Relaxed structures from a DFT study of the recoil ejection of OH from the surface of hydroxylated α-Al2O3(0001), with 15.3 bridging OH per nm²

They can include metastable forms, forms that only their symmetry keeps from distorting, and reference structures, such as a clean host or a free molecule. Many lattices were held, and may come from another functional. Learned potentials proposed many of the starting structures, and made any amorphous part.

A slab (49 Al, 21 H and 84 O atoms), relaxed in r2SCAN with the first 35 atoms held:
154
Lattice="12.5758 0 0 -6.2879 10.891 0 0 0 21.5" pbc="T T F"
Al 0.001 0 2
Al 8.085 1.556 2
Al 3.594 3.112 2
Al -0.897 4.668 2
Al 7.187 6.224 2
Al 2.696 7.78 2
Al -1.796 9.335 2
O 11.002 0.59 2.137
O 1.299 1.069 2.137
O 3.871 1.453 2.137
O 6.511 2.146 2.137
O 9.383 2.625 2.137
O -0.621 3.009 2.137
O 2.019 3.702 2.137
O 4.892 4.181 2.137
O 7.464 4.565 2.137
O -2.472 5.258 2.137
O 0.401 5.737 2.137
O 2.972 6.121 2.137
O 5.612 6.814 2.137
O -4.091 7.293 2.137
O -1.519 7.677 2.137
O 1.121 8.369 2.137
O 3.994 8.848 2.137
O 6.565 9.233 2.137
O -3.37 9.925 2.137
O -0.498 10.404 2.137
O 2.074 10.789 2.137
Al 5.39 1.038 3.002
Al 0.899 2.594 3.002
Al 8.984 4.149 3.002
Al 4.492 5.705 3.002
Al 0.001 7.261 3.002
Al -4.491 8.817 3.002
Al 3.594 10.373 3.002
Al 2.696 0.519 3.279
Al 10.78 2.075 3.279
Al 6.288 3.631 3.279
Al 1.797 5.187 3.28
Al -2.695 6.743 3.28
Al 5.39 8.298 3.279
Al 0.899 9.855 3.28
O 4.276 0.065 4.278
O 6.789 0.56 4.275
O 9.596 0.933 4.275
O -0.216 1.621 4.278
O 2.298 2.116 4.275
O 5.105 2.489 4.275
O 7.868 3.176 4.278
O 10.382 3.672 4.275
O 0.614 4.045 4.276
O 3.377 4.732 4.278
O 5.891 5.227 4.275
O 8.698 5.6 4.275
O -1.114 6.288 4.278
O 1.399 6.783 4.275
O 4.207 7.156 4.276
O 6.97 7.844 4.278
O -3.092 8.339 4.275
O -0.284 8.712 4.275
O 2.479 9.4 4.278
O 4.992 9.895 4.275
O -4.775 10.268 4.275
Al 8.085 1.555 5.153
Al 3.595 3.11 5.153
Al -0.897 4.667 5.153
Al 7.188 6.222 5.152
Al 2.696 7.777 5.153
Al -1.795 9.334 5.152
Al -6.287 10.89 5.152
Al 5.387 1.038 5.61
Al 0.895 2.594 5.61
Al 8.979 4.149 5.61
Al 4.489 5.705 5.61
Al -0.003 7.261 5.61
Al -4.494 8.817 5.611
Al 3.589 10.373 5.611
O 8.358 0.121 6.462
O 11.184 0.478 6.467
O 1.112 0.964 6.464
O 3.867 1.677 6.462
O 6.693 2.034 6.467
O 9.196 2.519 6.465
O -0.624 3.233 6.462
O 2.202 3.59 6.467
O 4.705 4.075 6.464
O 7.46 4.788 6.462
O -2.29 5.145 6.467
O 0.214 5.631 6.465
O 2.969 6.344 6.462
O 5.795 6.701 6.467
O 8.298 7.186 6.464
O -1.523 7.9 6.462
O 1.304 8.257 6.467
O 3.807 8.742 6.465
O 6.562 9.456 6.462
O -3.187 9.813 6.467
O -0.684 10.298 6.464
Al 2.696 0.517 7.391
Al 10.78 2.073 7.391
Al 6.288 3.628 7.391
Al 1.797 5.185 7.391
Al -2.694 6.741 7.391
Al 5.391 8.296 7.391
Al 0.899 9.852 7.391
Al 12.553 0.02 7.722
Al 8.061 1.576 7.723
Al 3.57 3.132 7.723
Al -0.921 4.688 7.723
Al 7.164 6.243 7.722
Al 2.672 7.799 7.723
Al -1.819 9.355 7.722
O 6.941 0.442 8.612
O 9.602 1.104 8.57
O -0.421 1.543 8.625
O 2.45 1.998 8.612
O 5.11 2.659 8.57
O 7.664 3.099 8.626
O -2.041 3.554 8.613
O 0.619 4.215 8.57
O 3.173 4.655 8.626
O 6.043 5.109 8.612
O 8.704 5.771 8.57
O -1.319 6.211 8.626
O 1.551 6.666 8.612
O 4.212 7.327 8.57
O 6.766 7.766 8.625
O -2.94 8.222 8.612
O -0.279 8.882 8.569
O 2.274 9.322 8.626
O 5.145 9.777 8.612
O -4.77 10.44 8.569
O -2.217 10.878 8.626
H 4.825 0.605 8.656
H 0.333 2.161 8.656
H 8.418 3.717 8.656
H 3.927 5.274 8.656
H -0.565 6.829 8.657
H 7.519 8.384 8.656
H 3.028 9.941 8.656
H 7.329 0.158 9.447
H 2.84 1.713 9.446
H -1.652 3.269 9.447
H 6.432 4.826 9.447
H 1.94 6.381 9.447
H -2.552 7.938 9.447
H 5.534 9.493 9.446
H 9.774 1.35 9.482
H 5.283 2.906 9.481
H 0.792 4.461 9.482
H 8.876 6.017 9.482
H 4.384 7.574 9.482
H -0.107 9.128 9.481
H -4.599 10.686 9.481
